Relaxed structures from a DFT study of SiHOH adsorbed on Si-terminated tetragonal WSi2(112)

They can include metastable forms and reference structures, such as a clean host or a free molecule. Learned potentials proposed many of the starting structures, and made any amorphous part.

A slab (H2OSi61W24), relaxed in rev-vdW-DF2 with the first 48 atoms held:
88
Lattice="12.8777 0 0 -3.2607 9.6582 0 0 0 25" pbc="T T F"
Si 3.079 3.092 6
Si 9.518 3.092 6
Si -0.154 6.311 6
Si 6.285 6.311 6
Si 3.051 9.531 6
Si 9.49 9.531 6
Si 5.51 2.3 6.67
Si 11.949 2.3 6.67
Si 2.276 5.519 6.67
Si 8.715 5.519 6.67
Si -0.957 8.739 6.67
Si 5.482 8.739 6.67
W 1.479 1.485 7.322
W 7.918 1.485 7.322
W 4.685 4.705 7.322
W 11.124 4.705 7.322
W 1.451 7.924 7.322
W 7.89 7.924 7.322
Si 3.887 0.671 7.973
Si 10.326 0.671 7.973
Si 0.654 3.89 7.973
Si 7.093 3.89 7.973
Si 3.86 7.109 7.973
Si 10.299 7.109 7.973
Si 3.085 3.098 8.643
Si 9.524 3.098 8.643
Si -0.148 6.317 8.643
Si 6.29 6.317 8.643
Si 3.057 9.537 8.643
Si 9.496 9.537 8.643
W 5.493 2.283 9.294
W 11.932 2.283 9.294
W 2.26 5.503 9.294
W 8.699 5.503 9.294
W -0.973 8.722 9.294
W 5.465 8.722 9.294
Si 1.462 1.468 9.946
Si 7.901 1.468 9.946
Si 4.668 4.688 9.946
Si 11.107 4.688 9.946
Si 1.435 7.907 9.946
Si 7.874 7.907 9.946
Si 3.893 0.676 10.616
Si 10.332 0.676 10.616
Si 0.66 3.896 10.616
Si 7.099 3.896 10.616
Si 3.866 7.115 10.616
Si 10.304 7.115 10.616
W 3.076 3.086 11.272
W 9.516 3.087 11.266
W -0.16 6.307 11.275
W 6.282 6.315 11.278
W 3.052 9.525 11.273
W 9.488 9.529 11.286
Si 5.511 2.294 11.882
Si 11.931 2.303 11.888
Si 2.268 5.515 11.876
Si 8.708 5.522 11.881
Si -0.965 8.735 11.882
Si 5.483 8.743 11.926
Si 1.492 1.459 12.72
Si 11.124 4.677 12.749
Si 7.905 1.439 12.763
Si 4.669 4.661 12.758
Si 1.436 7.886 12.758
Si 7.861 7.901 12.766
W 3.921 0.704 13.183
W 10.365 0.727 13.226
W 0.698 3.938 13.182
W 7.128 3.916 13.183
W 3.873 7.13 13.166
W 10.325 7.145 13.185
Si 9.54 3.064 13.85
Si 3.095 3.045 13.892
Si 6.301 6.227 13.878
Si -0.153 6.257 13.895
Si 3.062 9.479 13.89
Si 9.491 9.454 13.907
Si -0.56 2.135 14.365
Si 5.724 2.202 14.396
Si 2.508 5.425 14.376
Si 8.985 5.389 14.392
Si -0.692 8.617 14.383
Si 5.644 8.447 14.515
Si 9.871 0.471 15.75
H 8.101 1.836 16.169
O 8.884 1.478 16.628
H 10.905 0.05 16.741

A slab (H2OSi61W24), relaxed in rev-vdW-DF2 with the first 48 atoms held:
88
Lattice="12.8777 0 0 -3.2607 9.6582 0 0 0 25" pbc="T T F"
Si 3.079 3.092 6
Si 9.518 3.092 6
Si -0.154 6.311 6
Si 6.285 6.311 6
Si 3.051 9.531 6
Si 9.49 9.531 6
Si 5.51 2.3 6.67
Si 11.949 2.3 6.67
Si 2.276 5.519 6.67
Si 8.715 5.519 6.67
Si -0.957 8.739 6.67
Si 5.482 8.739 6.67
W 1.479 1.485 7.322
W 7.918 1.485 7.322
W 4.685 4.705 7.322
W 11.124 4.705 7.322
W 1.451 7.924 7.322
W 7.89 7.924 7.322
Si 3.887 0.671 7.973
Si 10.326 0.671 7.973
Si 0.654 3.89 7.973
Si 7.093 3.89 7.973
Si 3.86 7.109 7.973
Si 10.299 7.109 7.973
Si 3.085 3.098 8.643
Si 9.524 3.098 8.643
Si -0.148 6.317 8.643
Si 6.29 6.317 8.643
Si 3.057 9.537 8.643
Si 9.496 9.537 8.643
W 5.493 2.283 9.294
W 11.932 2.283 9.294
W 2.26 5.503 9.294
W 8.699 5.503 9.294
W -0.973 8.722 9.294
W 5.465 8.722 9.294
Si 1.462 1.468 9.946
Si 7.901 1.468 9.946
Si 4.668 4.688 9.946
Si 11.107 4.688 9.946
Si 1.435 7.907 9.946
Si 7.874 7.907 9.946
Si 3.893 0.676 10.616
Si 10.332 0.676 10.616
Si 0.66 3.896 10.616
Si 7.099 3.896 10.616
Si 3.866 7.115 10.616
Si 10.304 7.115 10.616
W 3.092 3.101 11.326
W 9.52 3.084 11.266
W -0.162 6.312 11.268
W 6.28 6.312 11.273
W 3.06 9.525 11.287
W 9.481 9.531 11.273
Si 5.494 2.301 11.929
Si 11.942 2.292 11.88
Si 2.279 5.51 11.88
Si 8.713 5.522 11.873
Si -0.968 8.734 11.881
Si 5.476 8.728 11.88
Si 7.925 1.464 12.702
Si 4.69 4.701 12.727
Si 11.092 4.68 12.749
Si 1.401 7.907 12.741
Si 1.43 1.453 12.75
Si 7.871 7.898 12.751
W 3.902 0.676 13.159
W 10.348 0.704 13.184
W 0.673 3.926 13.174
W 7.146 3.917 13.16
W 3.89 7.138 13.192
W 10.326 7.144 13.188
Si 2.958 3.021 13.931
Si 9.499 3.077 13.882
Si -0.217 6.322 13.881
Si 6.284 6.271 13.884
Si 3.018 9.475 13.894
Si 9.455 9.536 13.895
Si 11.927 2.433 14.394
Si 8.771 5.547 14.371
Si 2.126 5.768 14.363
Si 5.633 8.692 14.388
Si -1.004 8.915 14.393
Si 5.836 2.135 14.462
Si 4.259 3.031 15.915
H 4.828 5.187 16.275
H 3.541 2.115 16.85
O 4.502 4.421 16.781

A slab (H2OSi61W24), relaxed in rev-vdW-DF2 with the first 48 atoms held:
88
Lattice="12.8777 0 0 -3.2607 9.6582 0 0 0 25" pbc="T T F"
Si 3.079 3.092 6
Si 9.518 3.092 6
Si -0.154 6.311 6
Si 6.285 6.311 6
Si 3.051 9.531 6
Si 9.49 9.531 6
Si 5.51 2.3 6.67
Si 11.949 2.3 6.67
Si 2.276 5.519 6.67
Si 8.715 5.519 6.67
Si -0.957 8.739 6.67
Si 5.482 8.739 6.67
W 1.479 1.485 7.322
W 7.918 1.485 7.322
W 4.685 4.705 7.322
W 11.124 4.705 7.322
W 1.451 7.924 7.322
W 7.89 7.924 7.322
Si 3.887 0.671 7.973
Si 10.326 0.671 7.973
Si 0.654 3.89 7.973
Si 7.093 3.89 7.973
Si 3.86 7.109 7.973
Si 10.299 7.109 7.973
Si 3.085 3.098 8.643
Si 9.524 3.098 8.643
Si -0.148 6.317 8.643
Si 6.29 6.317 8.643
Si 3.057 9.537 8.643
Si 9.496 9.537 8.643
W 5.493 2.283 9.294
W 11.932 2.283 9.294
W 2.26 5.503 9.294
W 8.699 5.503 9.294
W -0.973 8.722 9.294
W 5.465 8.722 9.294
Si 1.462 1.468 9.946
Si 7.901 1.468 9.946
Si 4.668 4.688 9.946
Si 11.107 4.688 9.946
Si 1.435 7.907 9.946
Si 7.874 7.907 9.946
Si 3.893 0.676 10.616
Si 10.332 0.676 10.616
Si 0.66 3.896 10.616
Si 7.099 3.896 10.616
Si 3.866 7.115 10.616
Si 10.304 7.115 10.616
W 3.077 3.088 11.286
W 9.519 3.086 11.274
W -0.157 6.306 11.271
W 6.281 6.304 11.272
W 3.046 9.527 11.274
W 9.487 9.534 11.28
Si 5.502 2.293 11.884
Si 11.95 2.3 11.928
Si 2.255 5.525 11.879
Si 8.714 5.515 11.879
Si -0.962 8.74 11.883
Si 5.472 8.735 11.874
Si 4.701 4.672 12.713
Si 7.902 1.447 12.756
Si 1.448 1.463 12.767
Si 11.109 4.661 12.759
Si 1.449 7.894 12.755
Si 7.874 7.879 12.755
W 3.913 0.704 13.185
W 10.337 0.69 13.165
W 0.693 3.949 13.229
W 7.127 3.924 13.183
W 10.333 7.137 13.182
W 3.905 7.158 13.179
Si 3.073 3.003 13.913
Si 9.529 3.033 13.891
Si -0.139 6.278 13.867
Si 6.302 6.262 13.891
Si 9.504 9.442 13.879
Si 3.054 9.476 13.893
Si 2.683 5.343 14.337
Si 5.776 2.175 14.386
Si 8.951 5.41 14.386
Si -0.692 8.609 14.4
Si 5.726 8.634 14.373
Si 12.109 1.986 14.526
Si 0.102 3.762 15.692
H -0.982 4.537 16.382
O 1.356 3.545 16.776
H 1.114 3.52 17.717

A slab (H2OSi61W24), relaxed in rev-vdW-DF2 with the first 48 atoms held:
88
Lattice="12.8777 0 0 -3.2607 9.6582 0 0 0 25" pbc="T T F"
Si 3.079 3.092 6
Si 9.518 3.092 6
Si -0.154 6.311 6
Si 6.285 6.311 6
Si 3.051 9.531 6
Si 9.49 9.531 6
Si 5.51 2.3 6.67
Si 11.949 2.3 6.67
Si 2.276 5.519 6.67
Si 8.715 5.519 6.67
Si -0.957 8.739 6.67
Si 5.482 8.739 6.67
W 1.479 1.485 7.322
W 7.918 1.485 7.322
W 4.685 4.705 7.322
W 11.124 4.705 7.322
W 1.451 7.924 7.322
W 7.89 7.924 7.322
Si 3.887 0.671 7.973
Si 10.326 0.671 7.973
Si 0.654 3.89 7.973
Si 7.093 3.89 7.973
Si 3.86 7.109 7.973
Si 10.299 7.109 7.973
Si 3.085 3.098 8.643
Si 9.524 3.098 8.643
Si -0.148 6.317 8.643
Si 6.29 6.317 8.643
Si 3.057 9.537 8.643
Si 9.496 9.537 8.643
W 5.493 2.283 9.294
W 11.932 2.283 9.294
W 2.26 5.503 9.294
W 8.699 5.503 9.294
W -0.973 8.722 9.294
W 5.465 8.722 9.294
Si 1.462 1.468 9.946
Si 7.901 1.468 9.946
Si 4.668 4.688 9.946
Si 11.107 4.688 9.946
Si 1.435 7.907 9.946
Si 7.874 7.907 9.946
Si 3.893 0.676 10.616
Si 10.332 0.676 10.616
Si 0.66 3.896 10.616
Si 7.099 3.896 10.616
Si 3.866 7.115 10.616
Si 10.304 7.115 10.616
W 3.074 3.092 11.273
W 9.51 3.089 11.27
W -0.152 6.299 11.276
W 6.287 6.307 11.266
W 3.047 9.529 11.272
W 9.489 9.533 11.274
Si 5.503 2.291 11.879
Si 11.934 2.304 11.856
Si 8.707 5.52 11.88
Si -0.959 8.736 11.881
Si 5.48 8.738 11.875
Si 2.263 5.507 11.953
Si 4.696 4.702 12.688
Si 7.896 1.448 12.758
Si 1.472 1.453 12.762
Si 11.094 4.68 12.761
Si 1.448 7.886 12.761
Si 7.869 7.892 12.773
W 3.92 0.703 13.188
W 10.341 0.701 13.177
W 0.667 3.918 13.245
W 7.112 3.922 13.181
W 3.905 7.14 13.174
W 10.323 7.142 13.174
Si 3.097 3.064 13.854
Si 9.509 3.07 13.884
Si -0.168 6.279 13.877
Si 6.289 6.268 13.889
Si 3.05 9.465 13.894
Si 9.511 9.481 13.891
Si 12.079 2.188 14.313
Si 5.751 2.182 14.381
Si 8.883 5.466 14.392
Si -0.74 8.643 14.395
Si 5.642 8.665 14.367
Si 2.707 5.396 14.597
Si 1.026 4.282 15.791
H 1.958 2.296 16.427
H 0.11 5.085 16.658
O 1.479 3.047 16.818

A slab (H2OSi61W24), relaxed in rev-vdW-DF2 with the first 48 atoms held:
88
Lattice="12.8777 0 0 -3.2607 9.6582 0 0 0 25" pbc="T T F"
Si 3.079 3.092 6
Si 9.518 3.092 6
Si -0.154 6.311 6
Si 6.285 6.311 6
Si 3.051 9.531 6
Si 9.49 9.531 6
Si 5.51 2.3 6.67
Si 11.949 2.3 6.67
Si 2.276 5.519 6.67
Si 8.715 5.519 6.67
Si -0.957 8.739 6.67
Si 5.482 8.739 6.67
W 1.479 1.485 7.322
W 7.918 1.485 7.322
W 4.685 4.705 7.322
W 11.124 4.705 7.322
W 1.451 7.924 7.322
W 7.89 7.924 7.322
Si 3.887 0.671 7.973
Si 10.326 0.671 7.973
Si 0.654 3.89 7.973
Si 7.093 3.89 7.973
Si 3.86 7.109 7.973
Si 10.299 7.109 7.973
Si 3.085 3.098 8.643
Si 9.524 3.098 8.643
Si -0.148 6.317 8.643
Si 6.29 6.317 8.643
Si 3.057 9.537 8.643
Si 9.496 9.537 8.643
W 5.493 2.283 9.294
W 11.932 2.283 9.294
W 2.26 5.503 9.294
W 8.699 5.503 9.294
W -0.973 8.722 9.294
W 5.465 8.722 9.294
Si 1.462 1.468 9.946
Si 7.901 1.468 9.946
Si 4.668 4.688 9.946
Si 11.107 4.688 9.946
Si 1.435 7.907 9.946
Si 7.874 7.907 9.946
Si 3.893 0.676 10.616
Si 10.332 0.676 10.616
Si 0.66 3.896 10.616
Si 7.099 3.896 10.616
Si 3.866 7.115 10.616
Si 10.304 7.115 10.616
W 3.075 3.086 11.272
W 9.517 3.086 11.268
W -0.16 6.307 11.274
W 6.281 6.316 11.276
W 3.053 9.525 11.275
W 9.489 9.529 11.284
Si 5.51 2.296 11.881
Si 11.929 2.303 11.893
Si 2.267 5.514 11.875
Si 8.709 5.522 11.881
Si -0.965 8.734 11.884
Si 5.486 8.742 11.926
Si 1.496 1.461 12.712
Si 7.909 1.44 12.771
Si 4.671 4.664 12.76
Si 11.119 4.669 12.755
Si 1.436 7.885 12.755
Si 7.862 7.896 12.767
W 3.922 0.705 13.184
W 10.373 0.722 13.231
W 0.698 3.938 13.181
W 7.125 3.921 13.177
W 3.87 7.131 13.165
W 10.326 7.141 13.186
Si 3.096 3.043 13.891
Si 9.524 3.049 13.87
Si 6.302 6.242 13.88
Si -0.154 6.253 13.892
Si 9.498 9.45 13.9
Si 3.06 9.482 13.889
Si -0.536 2.128 14.372
Si 5.744 2.202 14.389
Si 2.515 5.417 14.374
Si 8.983 5.382 14.39
Si -0.678 8.606 14.386
Si 5.591 8.475 14.523
Si 10.033 0.381 15.73
O 9.176 1.536 16.581
H 7.779 9.42 16.656
H 9.025 1.36 17.524
